Relaxed structures: P-62m Pd2Si(11-21) on Fm-3m Cu(110)

2 cells of Pd2Si(11-21) on 12 of Cu(110), with [2-1-1-3] along [1-1-4]; the film is strained by +3.1% and −1.6% in the plane and −0.6% along its normal. The learned potential PET-MAD placed the film on the substrate, for up to three pairs of terminations. DFT then relaxed up to 6 Å on each side of the interface, with the rest of the substrate held and the rest of the film rigid, and the same atoms of each slab alone.

The interface (120 Cu, 60 Pd and 30 Si atoms), relaxed in r2SCAN+rVV10:
210
Lattice="2.5239 7.1388 0 -12.6197 7.1388 0 0 0 38.4" pbc="T T F"
Cu -1.258 1.783 7.69
Cu -8.83 5.352 7.69
Cu -6.306 5.352 7.69
Cu -3.782 5.352 7.69
Cu -1.258 5.352 7.69
Cu 1.266 5.352 7.69
Cu -11.354 8.922 7.69
Cu -8.83 8.922 7.69
Cu -6.306 8.921 7.69
Cu -3.782 8.922 7.69
Cu -1.258 8.921 7.69
Cu -8.83 12.491 7.69
Cu -5.044 3.568 8.825
Cu -2.52 3.568 8.825
Cu 0.004 3.568 8.825
Cu -12.616 7.137 8.825
Cu -10.092 7.137 8.825
Cu -7.568 7.137 8.825
Cu -5.044 7.137 8.825
Cu -2.52 7.137 8.825
Cu 0.004 7.137 8.825
Cu -10.092 10.706 8.825
Cu -7.568 10.706 8.825
Cu -5.044 10.706 8.825
Cu -1.257 1.785 10.122
Cu -8.829 5.354 10.122
Cu -6.305 5.354 10.122
Cu -3.781 5.354 10.122
Cu -1.257 5.354 10.122
Cu 1.267 5.354 10.122
Cu -11.353 8.924 10.122
Cu -8.829 8.924 10.122
Cu -6.305 8.924 10.122
Cu -3.781 8.924 10.122
Cu -1.257 8.924 10.122
Cu -8.829 12.493 10.122
Cu 0.001 0 11.357
Cu -5.046 3.569 11.357
Cu -2.523 3.569 11.357
Cu 0.001 3.569 11.357
Cu -10.094 7.139 11.357
Cu -7.57 7.139 11.357
Cu -5.046 7.139 11.357
Cu -2.523 7.139 11.357
Cu 0.001 7.139 11.357
Cu -10.094 10.708 11.357
Cu -7.57 10.708 11.357
Cu -5.046 10.708 11.357
Cu -1.262 1.785 12.596
Cu -8.834 5.354 12.596
Cu -6.31 5.354 12.596
Cu -3.786 5.354 12.596
Cu -1.262 5.354 12.596
Cu 1.262 5.354 12.596
Cu -11.358 8.924 12.596
Cu -8.834 8.924 12.596
Cu -6.31 8.924 12.596
Cu -3.786 8.924 12.596
Cu -1.262 8.924 12.596
Cu -8.834 12.493 12.596
Cu -5.049 3.566 13.849
Cu -10.095 7.147 13.841
Cu -10.091 14.269 13.825
Cu -2.54 3.593 13.865
Cu -0.013 3.596 13.861
Cu -2.527 7.135 13.876
Cu -0.008 7.124 13.858
Cu -7.57 7.155 13.854
Cu -5.05 7.15 13.876
Cu -10.097 10.714 13.857
Cu -7.56 10.696 13.853
Cu -5.038 10.69 13.873
Cu -1.274 1.792 15.049
Cu -8.821 5.342 15.084
Cu 1.262 5.347 15.12
Cu -6.315 5.359 15.099
Cu -3.803 5.378 15.142
Cu -8.839 8.945 15.115
Cu -3.777 8.904 15.149
Cu -1.257 8.909 15.111
Cu -11.371 8.957 15.082
Cu -8.819 12.473 15.091
Cu -1.285 5.365 15.166
Cu -6.3 8.929 15.162
Cu -5.052 3.571 16.32
Cu -10.086 7.145 16.293
Cu -7.567 7.164 16.337
Cu -10.092 14.269 16.267
Cu -2.533 3.594 16.379
Cu -0.016 3.625 16.384
Cu -2.533 7.119 16.441
Cu -0.004 7.09 16.371
Cu -5.055 7.164 16.426
Cu -10.1 10.736 16.399
Cu -7.571 10.694 16.369
Cu -5.049 10.686 16.408
Cu -1.229 1.787 17.459
Cu -11.308 8.954 17.546
Cu -8.877 5.347 17.553
Cu -6.295 5.355 17.577
Cu -1.293 8.902 17.576
Cu -8.902 12.514 17.594
Cu 1.232 5.336 17.741
Cu -3.726 5.355 17.702
Cu -3.825 8.942 17.717
Cu -8.825 8.967 17.658
Cu -6.318 8.972 17.842
Cu -1.261 5.364 17.873
Cu -0.046 0.099 18.661
Cu -4.971 3.556 18.737
Cu -7.684 7.046 18.741
Cu -10.156 7.141 18.705
Cu 0.045 7.331 18.818
Cu -7.659 10.882 18.842
Cu -2.406 3.276 18.859
Cu 0.09 3.416 18.873
Cu -5.073 7.034 18.913
Cu -2.526 7.268 19.017
Cu -10.081 10.7 18.994
Cu -5.071 10.944 18.95
Pd -3.25 5.028 20.413
Si -11.569 7.88 20.529
Si -6.623 8.045 20.479
Pd -9.021 8.613 20.517
Pd -4.293 9.06 20.509
Pd 1.95 5.703 20.57
Si -5.792 4.221 20.718
Pd -1.255 1.506 20.786
Si -1.076 3.997 20.752
Pd -1.517 9.388 20.811
Pd -7.727 5.632 20.891
Pd -0.75 6.372 20.931
Pd -7.88 12.992 20.864
Pd -6.756 10.322 21.054
Pd -11.428 10.098 21.316
Si -9.111 11.014 21.301
Si -2.822 7.378 21.408
Pd -5.179 6.485 21.533
Si -2.772 3.257 22.602
Si 0.987 6.85 22.595
Si -9.022 6.97 22.598
Si -5.209 10.525 22.769
Pd -5.117 3.936 22.996
Pd -0.406 4.601 22.998
Pd -11.429 7.554 22.967
Pd -6.732 8.282 22.992
Pd -2.926 5.714 23.221
Pd -9.245 9.391 23.201
Pd -1.17 7.975 23.294
Pd -3.921 8.566 23.288
Pd -10.258 12.12 23.256
Pd -7.499 11.722 23.36
Pd -1.114 1.9 23.677
Pd -7.383 5.551 23.718
Si -11.472 10.008 23.836
Si -5.136 6.476 23.901
Si -1.334 6 25.03
Si -7.654 9.594 25.02
Si -8.925 13.123 25.025
Pd -2.835 3.616 25.134
Pd -9.139 7.239 25.133
Si -2.604 9.543 25.066
Pd 1.188 6.638 25.213
Pd -5.1 10.217 25.258
Pd -0.047 4.054 25.642
Pd -5.354 4.783 25.632
Pd -6.357 7.623 25.642
Pd -11.664 8.353 25.632
Pd -3.579 7.071 25.684
Pd -9.889 10.64 25.684
Pd -1.022 8.151 26.147
Pd -7.332 11.721 26.147
Si -1.274 1.954 26.194
Si -7.584 5.523 26.194
Si -3.686 5.096 27.316
Si 1.329 5.105 27.309
Si -9.996 8.666 27.316
Si -4.981 8.675 27.309
Pd -1.158 5.695 27.637
Pd -7.468 9.264 27.637
Pd -2.691 9.91 27.562
Pd -9.001 13.479 27.562
Pd -2.419 3.172 27.948
Pd -8.729 6.741 27.948
Pd 0.369 2.505 28.037
Pd -5.941 6.075 28.037
Pd 1.099 7.436 27.968
Pd -5.211 11.006 27.968
Pd -3.397 7.27 28.388
Pd -9.707 10.839 28.388
Si -1.139 8.195 28.612
Si -7.449 11.764 28.612
Pd -3.764 4.804 29.794
Pd 1.032 5.314 29.774
Pd -10.074 8.373 29.794
Pd -5.278 8.884 29.774
Si 0.062 0.559 29.856
Si -6.248 4.129 29.856
Si -1.271 4.152 29.853
Si -7.581 7.721 29.853
Pd -2.101 1.731 30.286
Pd -8.411 5.3 30.286
Pd -2.489 9.28 30.323
Pd -8.799 12.85 30.323
Pd -1.481 6.517 30.353
Pd -7.791 10.087 30.353
Pd 0.42 2.766 30.792
Pd -5.889 6.336 30.792
Si -3.723 7.217 30.773
Si -10.033 10.786 30.773

The strained slab of P-62m Pd2Si(11-21) alone (60 Pd and 30 Si atoms), relaxed in r2SCAN+rVV10:
90
Lattice="2.5239 7.1388 0 -12.6197 7.1388 0 0 0 24" pbc="T T F"
Si -5.839 3.981 6.912
Si -0.69 4.165 6.908
Pd 1.696 5.423 6.923
Si -12.149 7.551 6.912
Si -7.001 7.734 6.909
Pd -4.614 8.993 6.923
Pd -3.015 4.645 6.966
Pd -9.325 8.215 6.966
Pd -1.573 1.78 7.19
Pd -7.883 5.349 7.19
Pd -0.811 6.542 7.167
Pd -7.121 10.111 7.167
Pd -1.846 9.29 7.319
Pd -8.156 12.859 7.318
Si -3.023 7.193 7.44
Si -9.334 10.762 7.44
Pd -5.27 6.279 7.64
Pd -11.58 9.848 7.64
Si 1.113 6.934 8.777
Si -5.196 10.503 8.777
Si -2.832 3.205 8.886
Si -9.142 6.774 8.886
Pd -5.156 3.964 9.3
Pd -0.245 4.781 9.259
Pd -11.466 7.533 9.3
Pd -6.555 8.35 9.259
Pd -2.912 5.717 9.505
Pd -3.787 8.524 9.533
Pd -9.222 9.286 9.504
Pd -10.097 12.094 9.533
Pd -1.008 7.841 9.637
Pd -7.318 11.411 9.637
Pd -1.053 2.012 9.964
Pd -7.363 5.582 9.964
Si -5.113 6.48 10.1
Si -11.423 10.049 10.1
Si -1.363 5.971 11.326
Si -7.673 9.54 11.326
Si -2.626 9.543 11.339
Si -8.936 13.113 11.339
Pd -2.861 3.592 11.396
Pd 1.173 6.63 11.418
Pd -9.171 7.162 11.396
Pd -5.137 10.2 11.418
Pd -0.051 4.042 11.903
Pd -5.358 4.772 11.894
Pd -3.583 7.059 11.946
Pd -6.361 7.612 11.903
Pd -11.668 8.341 11.894
Pd -9.893 10.628 11.946
Pd -1.026 8.139 12.408
Pd -7.336 11.709 12.408
Si -1.278 1.942 12.456
Si -7.588 5.512 12.456
Si -3.69 5.085 13.578
Si 1.325 5.093 13.571
Si -10 8.654 13.578
Si -4.985 8.663 13.571
Pd -2.696 9.898 13.824
Pd -9.005 13.467 13.824
Pd -1.162 5.683 13.899
Pd -7.472 9.252 13.899
Pd -2.423 3.16 14.209
Pd -8.733 6.73 14.209
Pd 1.095 7.425 14.23
Pd -5.215 10.994 14.23
Pd 0.365 2.493 14.298
Pd -5.945 6.063 14.298
Pd -3.401 7.258 14.65
Pd -9.711 10.827 14.65
Si -1.143 8.183 14.873
Si -7.453 11.753 14.873
Pd 1.028 5.302 16.036
Pd -5.282 8.872 16.036
Si 0.057 0.547 16.118
Si -6.252 4.117 16.118
Si -1.276 4.14 16.115
Pd -3.768 4.792 16.056
Si -7.585 7.71 16.115
Pd -10.078 8.361 16.056
Pd -2.106 1.719 16.548
Pd -8.415 5.288 16.548
Pd -1.485 6.505 16.615
Pd -2.493 9.269 16.585
Pd -7.795 10.075 16.615
Pd -8.803 12.838 16.585
Si -3.727 7.205 17.035
Si -10.037 10.774 17.035
Pd 0.416 2.754 17.054
Pd -5.894 6.324 17.054
